Relaxed surfaces of CdGa2SnAs4 (I-42m)

Miller indices refer to the conventional cell with roughly a = 6.0 Å, c = 11.9 Å. A slab's termination, or an adsorbate's site, needn't be the most stable one. Unless it was free, the lattice is the bulk crystal's, which may come from another functional.

A (110) slab (12 As, 3 Cd, 6 Ga and 3 Sn atoms), relaxed in r2SCAN+rVV10 with the first 8 atoms held:
24
Lattice="7.1789 0 0 -2.4078 6.763 0 0 0 24.7272" pbc="T T F"
Sn 0 0 11.328
As -0.098 2.6 11.328
Cd 2.386 3.382 11.328
As 2.289 5.984 11.328
Ga 3.589 0 13.397
As 3.676 2.471 13.399
Ga -1.204 3.382 13.397
As -1.118 5.853 13.396
As -0.25 2.754 7.017
As 2.093 6.075 7.017
Cd 6.851 0.231 7.606
Sn 2.054 3.615 7.644
As 3.71 2.447 9.216
Ga -1.157 3.37 9.22
Ga 1.208 6.723 9.22
As -1.109 5.847 9.259
As -0.087 2.517 15.42
As 2.371 6.001 15.42
Sn 2.372 3.391 15.498
Cd -2.25 6.652 15.68
Ga 3.227 0.149 17.061
Ga 5.714 3.673 17.061
As 3.553 2.558 17.698
As -1.162 5.884 17.994

A (102) slab (20 As, 5 Cd, 10 Ga and 5 Sn atoms), relaxed in r2SCAN+rVV10:
40
Lattice="5.8524 0 0 0 16.5724 0 0 0 22.8264" pbc="T T F"
As 1.619 8.211 6.85
As 1.21 4.37 7.043
As 1.453 16.397 6.991
As 1.313 12.476 7.236
Cd 2.531 2.175 7.516
Ga 2.623 6.171 7.749
Sn 2.659 10.333 7.784
Ga 2.631 14.465 7.84
Sn 0.108 0.049 9.208
Ga 0.179 4.149 9.248
Cd 0.23 8.299 9.168
As 4.485 2.202 9.268
As 4.55 6.159 9.254
As 4.529 14.424 9.32
Ga 0.083 12.404 9.405
As 4.516 10.4 9.553
Ga 3.036 2.134 11.267
As 1.55 4.107 11.341
As 1.534 0.147 11.418
Sn 3.076 6.239 11.413
As 1.534 12.331 11.409
Cd 2.956 14.525 11.413
As 1.55 8.371 11.485
Ga 3.036 10.344 11.559
As 4.516 2.078 13.273
Ga 0.083 0.074 13.422
As 4.529 14.626 13.507
As 4.55 6.319 13.572
Ga 0.179 8.328 13.578
As 4.485 10.276 13.559
Sn 0.108 12.429 13.618
Cd 0.23 4.178 13.658
Sn 2.659 2.145 15.043
Ga 2.631 14.586 14.986
Ga 2.623 6.307 15.077
Cd 2.531 10.303 15.31
As 1.313 0.001 15.59
As 1.21 8.108 15.784
As 1.453 12.653 15.835
As 1.619 4.266 15.976

A (103) slab (32 As, 8 Cd, 16 Ga and 8 Sn atoms), relaxed in r2SCAN+rVV10:
64
Lattice="5.8524 0 0 0 21.1163 0 0 0 27.3863" pbc="T T F"
As 4.193 5.355 7.437
Sn 5.018 2.878 7.781
As 4.192 9.241 8.091
As 2.239 15.14 8.124
As 1.616 19.479 8.106
Ga 5.434 7.173 8.491
Ga 2.865 17.447 8.711
Cd 2.854 0.562 8.836
Cd 5.293 11.392 9.05
As 1.448 2.84 9.118
As 4.1 13.818 9.306
Ga 2.866 4.855 9.462
Ga 0.274 15.257 9.774
As 1.472 6.848 9.949
As 4.818 17.332 10.09
Sn 2.85 9.049 10.323
Sn 0.291 19.534 10.372
As 4.536 0.441 10.852
As 1.385 11.183 10.881
Ga 0.101 2.436 11.173
As 4.411 4.409 11.388
Ga 2.972 13.088 11.382
As 1.526 14.979 11.848
Cd 5.75 6.57 12.035
Cd 3.131 17.041 12.102
As 4.288 8.68 12.51
As 1.653 19.153 12.571
Ga 5.849 10.569 12.874
Ga 3.113 21.108 12.854
As 1.574 1.951 13.088
As 4.399 12.522 13.299
Sn 2.936 4.115 13.496
Sn 0.009 14.614 13.89
As 1.472 6.207 14.087
As 4.5 16.777 14.298
Ga 2.923 8.16 14.512
Ga 0.187 18.737 14.532
As 4.58 20.692 14.816
As 1.362 10.048 14.876
Cd 0.205 1.688 15.285
Cd 2.824 12.159 15.352
As 4.452 3.75 15.538
Ga 0.045 5.641 16.005
As 1.485 14.32 15.998
Ga 3.027 16.293 16.213
As 4.311 7.546 16.505
As 1.61 18.287 16.534
Sn 3.218 20.312 17.014
Sn 5.776 9.68 17.063
As 1.892 1.396 17.296
As 4.398 11.881 17.437
Ga 3.2 3.472 17.612
Ga 5.792 13.874 17.924
As 1.174 4.911 18.08
Cd 2.367 7.337 18.337
As 4.374 15.888 18.268
Cd 5.78 18.167 18.551
Ga 5.791 1.281 18.675
Ga 2.508 11.556 18.895
As 5.165 3.588 19.262
As 1.266 9.488 19.295
As 4.542 20.366 19.28
Sn 2.092 15.851 19.605
As 1.267 13.373 19.949

A (100) slab (16 As, 4 Cd, 8 Ga and 4 Sn atoms), relaxed in r2SCAN+rVV10 with the first 16 atoms held:
32
Lattice="5.8524 0 0 0 11.7321 0 0 0 27.5469" pbc="T T F"
As 4.388 1.579 11.578
As 1.462 4.287 11.58
As 4.39 7.445 11.58
As 1.464 10.153 11.578
Cd 0 0 13.042
Ga 2.926 2.933 13.042
Sn 0 5.866 13.042
Ga 2.926 8.799 13.042
As 1.464 1.579 14.507
As 4.39 4.287 14.504
As 1.462 7.445 14.504
As 4.388 10.153 14.507
Sn 2.926 0 15.969
Ga 0 2.933 15.969
Cd 2.926 5.866 15.969
Ga 0 8.799 15.969
Cd 5.696 0.187 8.178
As 1.476 2.03 8.567
As 4.034 10.091 8.621
Sn 2.738 0.214 10.093
Ga 5.659 3.17 10.093
Cd 3.746 5.018 10.262
Ga 5.419 9.292 10.439
As 1.3 4.329 17.378
As 4.554 7.404 17.38
As 4.55 1.497 17.551
As 1.299 10.242 17.555
Ga 3.244 3.385 18.369
Ga 2.607 8.353 18.366
Sn 0.001 5.867 19.023
As 3.725 4.886 20.29
As 2.139 6.839 20.283
